Relaxed structures from a DFT study of the Ge vacancy at the perfect screw dislocation in Ge (Fd-3m)

They can include metastable forms and reference structures, such as a clean host or a free molecule. Learned potentials proposed many of the starting structures, and made any amorphous part.

The defect in the dipole's cell (Ge575), relaxed in r2SCAN:
575
Lattice="21.2816 -19.7002 2.0054 20.7081 19.7002 -2.014 0 0 16.0607" pbc="T T T"
Ge 30.176 10.245 -0.988
Ge 27.847 9.459 -0.75
Ge 13.858 6.926 -0.669
Ge 13.852 9.393 -0.733
Ge 25.532 6.186 -0.553
Ge 16.177 10.217 -0.585
Ge 23.175 10.281 -0.557
Ge 25.483 13.584 -0.593
Ge 18.555 6.142 -0.493
Ge 20.871 6.982 -0.477
Ge 20.855 9.442 -0.518
Ge 16.162 12.678 -0.539
Ge 23.16 12.743 -0.502
Ge 18.481 13.511 -0.46
Ge 18.592 3.684 -0.35
Ge 18.436 15.969 -0.304
Ge 20.754 16.822 -0.292
Ge 16.453 0.385 -0.041
Ge 40.782 0.392 0.035
Ge 20.71 19.277 -0.034
Ge 5.835 0.466 0.091
Ge 30.094 0.499 0.287
Ge 14.122 -2.938 0.369
Ge 5.715 2.915 0.373
Ge 36.073 3.616 0.421
Ge 28.067 -2.846 0.473
Ge 33.762 2.744 0.545
Ge 8.048 3.668 0.623
Ge 11.84 -3.877 0.668
Ge 8.045 6.148 0.719
Ge 30.415 -7.055 0.816
Ge 11.828 -6.298 0.752
Ge 31.36 6.956 0.9
Ge 10.35 9.424 0.98
Ge 31.361 9.421 0.967
Ge 9.473 -6.992 1.094
Ge 10.359 6.956 1.074
Ge 32.69 -6.182 1.167
Ge 29.023 6.218 1.249
Ge 12.668 10.247 1.224
Ge 29.035 3.777 1.345
Ge 26.68 10.281 1.3
Ge 32.238 -3.755 1.44
Ge 7.058 -2.78 1.448
Ge 12.755 2.802 1.392
Ge 15.046 6.123 1.385
Ge 17.354 9.411 1.439
Ge 24.352 9.465 1.432
Ge 26.673 12.751 1.36
Ge 14.979 13.509 1.449
Ge 15.071 3.656 1.539
Ge 22.047 6.166 1.538
Ge 17.369 6.951 1.486
Ge 24.365 7.004 1.464
Ge 19.674 10.247 1.488
Ge 19.656 12.705 1.539
Ge 21.972 13.545 1.53
Ge 4.741 -3.648 1.577
Ge 26.731 2.899 1.591
Ge 34.761 -2.963 1.744
Ge 10.756 -0.568 1.671
Ge 19.77 2.859 1.694
Ge 22.079 3.705 1.673
Ge 21.93 16.002 1.681
Ge 26.68 0.438 1.912
Ge 34.892 -0.506 1.968
Ge 17.55 -0.449 2.027
Ge 24.415 -0.408 1.986
Ge 37.243 0.345 2.033
Ge 2.287 0.437 2
Ge 12.974 0.372 1.955
Ge 19.854 0.404 1.973
Ge 6.972 -0.344 2.12
Ge 20.026 -16.85 2.295
Ge 22.337 -15.993 2.307
Ge 22.273 -3.699 2.288
Ge 17.606 -2.908 2.268
Ge 24.595 -2.854 2.326
Ge 22.318 -13.532 2.435
Ge 19.962 -7 2.428
Ge 22.279 -6.156 2.43
Ge 15.296 -3.755 2.378
Ge 29.606 -3.661 2.391
Ge 37.23 2.803 2.387
Ge 4.549 3.745 2.386
Ge 17.657 -12.769 2.484
Ge 24.634 -12.69 2.503
Ge 17.651 -10.305 2.53
Ge 24.636 -10.227 2.528
Ge 19.97 -9.461 2.479
Ge 15.304 -6.213 2.52
Ge 15.338 -13.614 2.584
Ge 26.944 -6.923 2.571
Ge 10.625 -2.894 2.614
Ge 12.988 -9.503 2.745
Ge 26.954 -9.381 2.655
Ge 12.991 -7.05 2.745
Ge 29.274 -6.105 2.727
Ge 32.567 3.618 2.685
Ge 9.202 3.006 2.755
Ge 32.554 6.092 2.825
Ge 30.257 0.373 2.968
Ge 9.104 0.596 3.045
Ge 30.178 10.259 3.03
Ge 33.93 -6.98 3.193
Ge 8.298 -6.135 3.173
Ge 30.271 2.844 3.248
Ge 11.548 6.12 3.151
Ge 8.313 -3.659 3.29
Ge 11.554 3.648 3.302
Ge 13.864 6.957 3.347
Ge 27.859 6.999 3.299
Ge 13.849 9.431 3.271
Ge 27.85 9.464 3.283
Ge 16.178 10.232 3.426
Ge 25.478 13.573 3.407
Ge 18.547 6.136 3.517
Ge 25.535 6.187 3.467
Ge 20.866 6.976 3.532
Ge 20.851 9.436 3.492
Ge 23.171 10.274 3.454
Ge 16.16 12.692 3.464
Ge 23.158 12.735 3.508
Ge 36.195 -3.732 3.634
Ge 3.531 -2.84 3.645
Ge 16.267 2.826 3.605
Ge 25.562 3.726 3.591
Ge 18.48 13.522 3.553
Ge 38.533 -2.904 3.714
Ge 23.253 2.887 3.701
Ge 18.581 3.675 3.659
Ge 18.435 15.982 3.702
Ge 20.75 16.827 3.723
Ge 28.048 -0.385 3.838
Ge 3.376 -0.395 3.996
Ge 21.026 -0.421 4.008
Ge 38.522 -0.446 3.969
Ge 16.314 0.377 3.977
Ge 23.314 0.431 3.975
Ge 40.829 0.402 4.009
Ge 20.689 19.281 4.007
Ge 13.995 -0.487 4.09
Ge 33.904 0.341 4.117
Ge 5.636 0.458 4.071
Ge 23.524 -16.807 4.283
Ge 18.843 -16.043 4.337
Ge 18.783 -3.729 4.29
Ge 25.925 -3.652 4.336
Ge 21.096 -2.877 4.259
Ge 18.796 -6.188 4.429
Ge 14.117 -2.937 4.381
Ge 28.347 -2.819 4.373
Ge 5.716 2.924 4.389
Ge 18.828 -13.577 4.471
Ge 25.817 -13.494 4.513
Ge 21.147 -12.727 4.453
Ge 21.146 -10.262 4.488
Ge 23.468 -9.418 4.521
Ge 16.481 -7.03 4.514
Ge 23.468 -6.953 4.46
Ge 25.796 -6.11 4.547
Ge 36.053 3.628 4.464
Ge 14.17 -12.796 4.641
Ge 16.483 -9.491 4.554
Ge 11.782 -3.689 4.643
Ge 31.848 -0.904 4.578
Ge 33.725 2.785 4.628
Ge 28.139 -12.667 4.68
Ge 14.168 -10.338 4.701
Ge 28.144 -10.201 4.684
Ge 7.996 3.867 4.675
Ge 8.006 6.291 4.747
Ge 30.464 -6.908 4.809
Ge 11.782 -6.17 4.752
Ge 30.473 -9.388 4.924
Ge 31.366 6.939 4.899
Ge 31.361 9.408 4.972
Ge 10.361 9.464 4.984
Ge 9.467 -6.973 5.119
Ge 32.757 -5.984 5.088
Ge 10.359 6.993 5.073
Ge 29.059 6.113 5.245
Ge 12.664 10.319 5.212
Ge 32.812 -3.432 5.266
Ge 29.083 3.622 5.344
Ge 26.661 10.305 5.308
Ge 7.067 -2.819 5.427
Ge 12.767 2.763 5.437
Ge 15.047 6.106 5.39
Ge 17.354 9.409 5.448
Ge 24.344 9.466 5.446
Ge 26.654 12.763 5.378
Ge 22.039 6.17 5.549
Ge 17.368 6.946 5.499
Ge 24.355 7.004 5.476
Ge 19.675 10.245 5.499
Ge 19.661 12.706 5.547
Ge 14.996 13.52 5.466
Ge 21.979 13.547 5.542
Ge 4.746 -3.666 5.576
Ge 26.745 2.888 5.592
Ge 15.08 3.634 5.555
Ge 35.158 -2.863 5.697
Ge 9.071 0.551 5.687
Ge 19.761 2.862 5.702
Ge 22.071 3.71 5.68
Ge 21.942 16.008 5.69
Ge 26.883 0.434 5.866
Ge 17.545 -0.452 5.987
Ge 6.856 -0.389 5.984
Ge 24.553 -0.401 5.978
Ge 35.245 -0.411 5.988
Ge 19.831 0.405 5.953
Ge 12.856 0.327 6.119
Ge 2.284 0.433 6.067
Ge 37.488 0.421 6.055
Ge 20.046 -16.842 6.299
Ge 22.354 -15.994 6.313
Ge 22.319 -3.689 6.274
Ge 17.598 -2.908 6.268
Ge 24.666 -2.849 6.291
Ge 22.332 -13.533 6.446
Ge 19.97 -6.992 6.444
Ge 22.291 -6.148 6.443
Ge 15.291 -3.759 6.392
Ge 37.3 2.853 6.392
Ge 4.542 3.738 6.399
Ge 17.657 -12.76 6.505
Ge 24.647 -12.689 6.517
Ge 17.654 -10.297 6.546
Ge 24.642 -10.229 6.544
Ge 19.974 -9.453 6.495
Ge 15.304 -6.218 6.525
Ge 15.336 -13.606 6.614
Ge 26.968 -6.944 6.599
Ge 29.342 -3.654 6.64
Ge 9.203 2.878 6.62
Ge 12.982 -9.5 6.727
Ge 26.967 -9.41 6.672
Ge 12.981 -7.039 6.707
Ge 29.292 -6.122 6.781
Ge 10.624 -3.022 6.777
Ge 32.511 3.641 6.755
Ge 32.531 6.115 6.854
Ge 30.176 10.246 7.036
Ge 10.727 -0.612 7.058
Ge 33.925 -6.875 7.192
Ge 8.275 -6.13 7.197
Ge 31.759 -0.602 7.158
Ge 11.527 6.123 7.15
Ge 8.27 -3.66 7.339
Ge 31.656 -3.008 7.34
Ge 11.514 3.645 7.279
Ge 13.855 6.944 7.332
Ge 27.848 7.009 7.253
Ge 13.848 9.419 7.251
Ge 27.843 9.464 7.261
Ge 30.202 2.883 7.415
Ge 16.176 10.221 7.437
Ge 25.478 13.582 7.437
Ge 18.553 6.146 7.535
Ge 25.534 6.178 7.465
Ge 20.851 9.445 7.511
Ge 23.172 10.282 7.471
Ge 16.168 12.68 7.479
Ge 23.154 12.745 7.53
Ge 3.552 -2.846 7.65
Ge 16.285 2.834 7.629
Ge 25.559 3.717 7.595
Ge 20.87 6.983 7.55
Ge 18.487 13.514 7.566
Ge 36.294 -3.733 7.678
Ge 23.246 2.883 7.7
Ge 18.592 3.686 7.677
Ge 18.473 15.97 7.732
Ge 20.777 16.821 7.746
Ge 38.591 -2.892 7.761
Ge 23.304 0.424 7.93
Ge 3.515 -0.397 8.018
Ge 20.998 -0.422 7.988
Ge 27.878 -0.386 8.024
Ge 38.551 -0.441 8.046
Ge 33.905 0.347 7.958
Ge 16.453 0.385 7.984
Ge 20.721 19.277 8.003
Ge 14.196 -0.474 8.068
Ge 40.828 0.412 8.062
Ge 5.834 0.466 8.12
Ge 21.104 -2.877 8.245
Ge 23.516 -16.808 8.308
Ge 18.891 -16.001 8.346
Ge 18.786 -3.722 8.286
Ge 18.789 -6.182 8.44
Ge 25.775 -3.662 8.401
Ge 14.121 -2.938 8.395
Ge 30.069 0.583 8.404
Ge 5.714 2.915 8.402
Ge 18.854 -13.549 8.482
Ge 25.812 -13.503 8.537
Ge 21.165 -12.711 8.462
Ge 21.153 -10.255 8.5
Ge 23.469 -9.416 8.535
Ge 16.473 -7.026 8.528
Ge 23.462 -6.958 8.477
Ge 28.091 -2.816 8.529
Ge 36.088 3.642 8.459
Ge 16.479 -9.487 8.569
Ge 25.782 -6.122 8.561
Ge 33.777 2.775 8.6
Ge 14.154 -12.773 8.662
Ge 28.125 -12.665 8.748
Ge 14.152 -10.305 8.714
Ge 28.128 -10.211 8.734
Ge 11.839 -3.877 8.695
Ge 8.047 3.665 8.651
Ge 8.045 6.144 8.748
Ge 11.827 -6.297 8.779
Ge 30.465 -6.968 8.865
Ge 31.356 6.974 8.928
Ge 30.463 -9.434 8.953
Ge 10.355 9.416 9.011
Ge 31.363 9.434 8.995
Ge 9.473 -6.992 9.121
Ge 10.358 6.949 9.1
Ge 32.779 -6.169 9.24
Ge 12.691 10.185 9.246
Ge 29.001 6.285 9.263
Ge 26.68 10.278 9.324
Ge 32.803 -3.709 9.43
Ge 12.754 2.801 9.416
Ge 28.991 3.869 9.352
Ge 15.041 6.131 9.4
Ge 26.672 12.749 9.388
Ge 7.049 -2.782 9.48
Ge 17.366 6.952 9.514
Ge 24.366 7.001 9.486
Ge 17.347 9.414 9.469
Ge 24.351 9.463 9.457
Ge 19.668 10.247 9.52
Ge 15.001 13.484 9.485
Ge 4.73 -3.65 9.611
Ge 26.716 2.918 9.619
Ge 15.069 3.661 9.559
Ge 22.047 6.163 9.563
Ge 19.646 12.706 9.575
Ge 21.964 13.542 9.566
Ge 35.116 -2.925 9.685
Ge 10.756 -0.569 9.7
Ge 19.77 2.859 9.719
Ge 22.08 3.702 9.696
Ge 21.917 15.998 9.734
Ge 26.637 0.455 9.928
Ge 35.018 -0.476 9.977
Ge 24.381 -0.398 10.008
Ge 2.294 0.434 10.035
Ge 12.975 0.371 9.982
Ge 19.855 0.403 9.994
Ge 17.551 -0.447 10.051
Ge 37.327 0.383 10.059
Ge 6.966 -0.348 10.152
Ge 20.048 -16.833 10.322
Ge 22.353 -15.983 10.335
Ge 22.243 -3.699 10.303
Ge 17.614 -2.906 10.286
Ge 24.544 -2.845 10.332
Ge 15.303 -3.752 10.4
Ge 37.267 2.831 10.413
Ge 4.545 3.733 10.417
Ge 22.326 -13.524 10.464
Ge 17.666 -12.757 10.515
Ge 24.64 -12.686 10.533
Ge 19.971 -9.457 10.507
Ge 19.96 -6.998 10.456
Ge 15.306 -6.21 10.547
Ge 22.273 -6.156 10.456
Ge 15.346 -13.595 10.617
Ge 17.654 -10.297 10.56
Ge 24.637 -10.226 10.56
Ge 26.955 -6.923 10.619
Ge 10.625 -2.896 10.643
Ge 26.952 -9.382 10.693
Ge 29.312 -3.651 10.666
Ge 32.556 3.649 10.725
Ge 12.99 -9.495 10.773
Ge 12.993 -7.044 10.773
Ge 29.29 -6.125 10.804
Ge 9.198 2.998 10.785
Ge 32.551 6.117 10.856
Ge 30.084 0.616 11.008
Ge 9.1 0.589 11.075
Ge 30.178 10.265 11.061
Ge 33.981 -7.068 11.239
Ge 8.297 -6.136 11.201
Ge 11.547 6.104 11.178
Ge 8.312 -3.66 11.319
Ge 30.202 3.022 11.276
Ge 11.553 3.635 11.329
Ge 27.849 7.02 11.336
Ge 13.853 9.397 11.315
Ge 27.847 9.478 11.317
Ge 31.604 -2.881 11.399
Ge 13.867 6.931 11.379
Ge 25.479 13.564 11.44
Ge 18.546 6.134 11.546
Ge 25.528 6.197 11.497
Ge 20.849 9.433 11.522
Ge 16.173 10.22 11.468
Ge 23.171 10.269 11.483
Ge 16.152 12.682 11.518
Ge 23.156 12.73 11.539
Ge 16.265 2.831 11.632
Ge 25.549 3.74 11.622
Ge 20.866 6.972 11.561
Ge 18.468 13.517 11.598
Ge 36.276 -3.761 11.682
Ge 3.522 -2.848 11.69
Ge 23.244 2.892 11.733
Ge 18.582 3.673 11.687
Ge 38.578 -2.912 11.766
Ge 18.394 15.973 11.786
Ge 20.72 16.819 11.787
Ge 27.954 -0.339 11.888
Ge 38.54 -0.454 12.01
Ge 3.371 -0.402 12.035
Ge 21.013 -0.419 12.038
Ge 16.317 0.379 12.005
Ge 23.297 0.438 12.008
Ge 40.838 0.4 12.049
Ge 13.997 -0.486 12.119
Ge 5.632 0.448 12.107
Ge 33.971 0.376 12.088
Ge 20.675 19.273 12.053
Ge 23.523 -16.812 12.315
Ge 18.772 -3.727 12.317
Ge 21.078 -2.874 12.284
Ge 31.751 -0.563 12.345
Ge 18.87 -16.023 12.366
Ge 25.725 -3.649 12.402
Ge 14.124 -2.936 12.408
Ge 5.708 2.911 12.422
Ge 18.839 -13.564 12.501
Ge 25.807 -13.51 12.543
Ge 21.154 -12.721 12.483
Ge 21.142 -10.261 12.517
Ge 16.479 -7.026 12.543
Ge 23.449 -6.96 12.49
Ge 18.793 -6.186 12.457
Ge 28.028 -2.784 12.489
Ge 36.073 3.648 12.482
Ge 16.484 -9.486 12.585
Ge 23.459 -9.421 12.551
Ge 25.765 -6.116 12.576
Ge 33.756 2.804 12.634
Ge 14.172 -12.782 12.672
Ge 28.126 -12.697 12.71
Ge 14.169 -10.327 12.732
Ge 28.124 -10.24 12.716
Ge 11.787 -3.688 12.671
Ge 7.988 3.848 12.707
Ge 11.784 -6.167 12.782
Ge 7.995 6.266 12.779
Ge 30.447 -6.996 12.881
Ge 31.362 6.951 12.933
Ge 30.45 -9.456 12.964
Ge 10.353 9.404 13.021
Ge 31.36 9.418 13.005
Ge 9.468 -6.968 13.149
Ge 10.351 6.949 13.106
Ge 32.799 -6.307 13.213
Ge 32.809 -3.894 13.32
Ge 29.048 6.149 13.295
Ge 12.668 10.21 13.292
Ge 29.054 3.672 13.407
Ge 15.046 6.102 13.433
Ge 26.664 10.3 13.351
Ge 26.657 12.76 13.414
Ge 7.069 -2.825 13.46
Ge 12.766 2.759 13.47
Ge 17.369 6.939 13.533
Ge 24.355 7.006 13.511
Ge 17.355 9.403 13.487
Ge 24.344 9.465 13.479
Ge 19.676 10.24 13.533
Ge 14.96 13.491 13.524
Ge 4.748 -3.673 13.611
Ge 26.722 2.919 13.636
Ge 15.081 3.63 13.59
Ge 22.038 6.169 13.582
Ge 19.66 12.702 13.585
Ge 21.979 13.543 13.575
Ge 35.07 -2.946 13.679
Ge 9.071 0.545 13.719
Ge 19.76 2.862 13.735
Ge 22.069 3.711 13.717
Ge 21.942 16.004 13.729
Ge 26.839 0.472 13.924
Ge 35.172 -0.483 14.005
Ge 6.856 -0.395 14.017
Ge 17.544 -0.449 14.021
Ge 24.521 -0.39 14.021
Ge 19.831 0.405 13.991
Ge 2.273 0.424 14.106
Ge 37.431 0.371 14.074
Ge 12.858 0.324 14.15
Ge 20.049 -16.846 14.332
Ge 22.353 -16 14.346
Ge 22.251 -3.69 14.328
Ge 17.599 -2.906 14.303
Ge 15.292 -3.757 14.425
Ge 24.561 -2.839 14.364
Ge 37.278 2.817 14.415
Ge 4.532 3.724 14.431
Ge 22.326 -13.54 14.477
Ge 17.663 -12.754 14.534
Ge 24.639 -12.701 14.548
Ge 19.972 -9.453 14.526
Ge 19.96 -6.994 14.476
Ge 22.275 -6.15 14.474
Ge 15.345 -13.592 14.642
Ge 17.654 -10.294 14.578
Ge 24.627 -10.243 14.572
Ge 26.938 -6.967 14.618
Ge 15.306 -6.216 14.557
Ge 29.219 -3.664 14.587
Ge 26.949 -9.432 14.698
Ge 12.983 -7.035 14.739
Ge 9.202 2.871 14.654
Ge 12.983 -9.495 14.759
Ge 29.253 -6.143 14.806
Ge 10.629 -3.025 14.808
Ge 32.516 3.633 14.765
Ge 32.529 6.108 14.878
Ge 31.72 -0.657 14.965
Ge 10.729 -0.615 15.089
Ge 8.277 -6.132 15.229
Ge 31.548 -3.07 15.207
Ge 11.527 6.111 15.191
Ge 33.933 -7.034 15.294
Ge 11.513 3.636 15.316
Ge 27.853 7 15.316
Ge 8.276 -3.662 15.37
Ge 30.216 2.842 15.424
Ge 25.553 3.729 15.646
Ge 3.553 -2.848 15.684
Ge 16.285 2.833 15.665
Ge 23.244 2.887 15.742
Ge 36.082 -3.762 15.766
Ge 38.448 -2.92 15.835
Ge 20.998 -0.42 16.031
Ge 27.867 -0.409 16.041
Ge 33.828 0.301 15.952
Ge 23.303 0.43 15.984
Ge 14.195 -0.473 16.103
Ge 38.487 -0.465 16.086
Ge 3.516 -0.398 16.051
Ge 23.506 -16.818 16.343
Ge 18.773 -3.722 16.335
Ge 21.085 -2.874 16.306
Ge 18.872 -16.025 16.375
Ge 25.748 -3.678 16.421
Ge 18.842 -13.568 16.513
Ge 21.155 -12.725 16.493
Ge 21.144 -10.266 16.531
Ge 23.444 -6.968 16.503
Ge 18.788 -6.183 16.475
Ge 25.798 -13.52 16.568
Ge 16.477 -9.489 16.602
Ge 23.46 -9.426 16.565
Ge 16.471 -7.028 16.562
Ge 25.761 -6.135 16.58
Ge 14.153 -12.777 16.69
Ge 14.15 -10.308 16.746
Ge 28.109 -12.692 16.777
Ge 28.103 -10.247 16.758
Ge 30.435 -9.497 16.971
